Relaxed surfaces of NaZnSnAs (P212121)

Miller indices refer to the conventional cell with roughly a = 6.1 Å, b = 10.3 Å, c = 5.9 Å. A slab's termination, or an adsorbate's site, needn't be the most stable one. Unless it was free, the lattice is the bulk crystal's, which may come from another functional.

A (110) slab (8 As, 8 Na, 8 Sn and 8 Zn atoms), relaxed in r2SCAN with the first 12 atoms held:
32
Lattice="5.9688 0 0 0 11.916 0 0 0 24.2426" pbc="T T F"
Zn 4.457 3.131 10.741
As 2.576 4.828 10.895
Zn 4.496 9.257 11.021
Sn 2.432 10.942 10.986
Na 0.527 7.045 11.073
Na 5.442 0.255 11.573
Na 2.457 2.047 12.67
Zn 1.512 4.96 13.222
Na 3.512 7.172 13.17
Sn 5.417 3.275 13.257
As 5.56 9.389 13.348
Zn 1.473 11.086 13.502
Na 2.618 10.565 7.597
Sn 5.371 11.811 7.752
Na 3.417 4.006 7.915
As 5.492 6.109 7.934
Zn 1.296 1.644 8.383
Zn 1.264 7.729 8.466
Sn 0.522 4.02 9.27
As 0.423 9.904 9.435
As 3.482 1.1 9.479
Sn 3.596 7.074 9.64
Sn 0.612 7.143 14.603
As 0.497 1.201 14.764
As 3.407 4.313 14.807
Sn 3.506 10.197 14.972
Zn 4.249 6.488 15.777
Zn 4.28 0.657 15.86
As 2.508 8.108 16.308
Na 0.432 10.211 16.327
Sn 2.386 2.406 16.491
Na 5.603 3.652 16.645

A (120) slab (12 As, 12 Na, 12 Sn and 12 Zn atoms), relaxed in r2SCAN:
48
Lattice="5.9688 0 0 0 15.9666 0 0 0 26.6102" pbc="T T F"
As 5.591 12.99 7.731
Zn 1.309 14.751 7.74
As 0.592 1.082 8.014
Na 3.458 11.067 8.333
Na 5.43 3.825 8.676
Sn 3.658 14.477 8.946
Sn 2.412 2.463 9.218
Zn 4.611 1.009 9.493
Sn 5.437 7.066 9.594
Zn 1.334 8.971 9.572
Sn 0.595 11.503 9.71
Na 2.57 5.886 9.763
Na 0.461 14.884 10.54
As 3.534 8.763 10.746
As 2.658 12.839 10.952
Zn 1.295 3.588 11.349
Zn 4.498 11.101 11.328
As 5.48 1.88 11.774
As 0.43 5.873 11.848
Na 3.4 15.774 12.221
Sn 3.451 3.259 12.931
Sn 2.458 7.387 12.9
Na 5.457 8.655 13.083
Zn 1.505 13.651 13.139
Zn 4.49 5.75 13.472
Na 2.473 10.747 13.527
Sn 0.466 0.176 13.679
Sn 5.442 12.014 13.71
Na 0.415 3.628 14.389
As 2.496 1.555 14.837
As 3.414 13.528 14.763
Zn 1.514 8.3 15.282
Zn 4.279 15.813 15.261
As 5.642 6.562 15.658
As 0.55 10.638 15.865
Na 3.445 4.517 16.071
Na 5.554 13.515 16.847
Sn 3.58 7.898 16.9
Zn 4.318 10.43 17.038
Sn 2.452 12.335 17.016
Zn 1.626 2.426 17.117
Sn 5.396 0.971 17.392
Sn 0.673 4.924 17.664
Na 2.445 15.576 17.934
Na 0.473 8.335 18.277
As 3.577 2.353 18.596
Zn 4.294 4.651 18.871
As 2.607 6.412 18.879

A (130) slab (16 As, 16 Na, 16 Sn and 16 Zn atoms), relaxed in r2SCAN:
64
Lattice="5.9688 0 0 0 21.0515 0 0 0 25.6524" pbc="T T F"
Sn 0.739 2.588 7.81
As 0.652 13.018 7.768
Zn 1.479 0.081 7.945
Zn 1.294 10.686 7.91
Na 5.498 15.913 7.893
Sn 5.535 19.302 8.146
Na 5.541 5.576 8.166
Na 2.731 7.713 8.309
As 5.596 8.9 8.26
As 2.554 4.325 8.511
Na 2.658 18.178 8.516
Sn 2.463 14.645 8.66
As 3.683 0.162 8.985
Zn 4.372 2.714 8.954
Sn 3.68 10.71 9.121
Zn 4.653 13.266 9.178
Zn 1.652 5.57 10.476
Zn 1.344 16.168 10.528
Sn 0.571 7.967 10.608
As 0.521 18.514 10.581
Na 0.478 11.485 10.686
Na 5.57 0.514 11.166
Sn 5.476 4.054 11.218
Na 2.491 2.623 11.265
As 5.531 14.558 11.284
Sn 2.547 20.235 11.322
As 2.648 9.592 11.431
Na 3.434 12.666 12.14
Sn 3.514 16.174 12.122
As 3.433 5.637 12.197
Zn 4.444 7.98 12.177
Zn 4.567 18.725 12.178
Zn 1.46 0.476 13.475
As 0.448 2.819 13.456
Zn 1.582 10.782 13.475
Sn 0.529 13.334 13.531
Na 0.45 16.841 13.512
As 5.632 19.916 14.222
Sn 5.532 9.273 14.331
Sn 2.492 4.402 14.434
Na 5.475 5.833 14.388
As 2.546 14.95 14.368
Na 2.586 7.942 14.486
Sn 3.555 0.489 15.045
Na 3.462 18.023 14.966
As 3.505 10.993 15.071
Zn 4.329 13.339 15.124
Zn 4.637 2.886 15.177
Zn 1.669 16.241 16.475
Sn 0.696 18.797 16.531
Zn 1.387 5.742 16.698
As 0.699 8.294 16.668
Sn 5.447 14.862 16.992
As 5.538 4.131 17.141
Na 5.642 11.33 17.136
Na 5.716 0.743 17.344
As 2.611 20.607 17.392
Na 2.556 2.88 17.487
Sn 2.551 10.205 17.506
Zn 4.463 8.375 17.708
Zn 4.278 18.821 17.742
Sn 3.724 5.867 17.843
Na 2.513 13.595 17.759
As 3.636 16.489 17.884

A (100) slab (8 As, 8 Na, 8 Sn and 8 Zn atoms), relaxed in r2SCAN:
32
Lattice="5.9688 0 0 0 10.2149 0 0 0 28.2962" pbc="T T F"
Na 3.399 9.964 7.384
Sn 0.622 9.084 8.266
As 5.478 1.315 8.557
Zn 4.683 7.851 9.624
Zn 1.22 2.394 9.861
As 2.552 8.902 10.38
Sn 3.539 1.257 10.484
Na 2.57 5.554 10.51
Na 0.311 0.147 11.606
Sn 5.428 6.306 11.647
As 0.465 3.81 11.769
Zn 1.546 7.754 12.489
Zn 4.541 2.415 12.725
As 3.409 6.401 13.514
Sn 2.48 3.834 13.618
Na 3.386 9.825 13.561
Na 5.567 4.718 14.735
Sn 0.504 8.942 14.678
As 5.544 1.294 14.782
Zn 4.413 7.523 15.572
Zn 1.438 2.646 15.807
As 2.519 8.917 16.527
Sn 3.525 1.199 16.649
Na 2.674 5.255 16.691
Na 0.414 0.446 17.786
Sn 5.414 6.365 17.812
As 0.433 3.794 17.916
Zn 1.764 7.501 18.435
Zn 4.271 2.743 18.672
As 3.475 6.422 19.739
Sn 2.362 3.977 20.03
Na 5.554 4.856 20.912
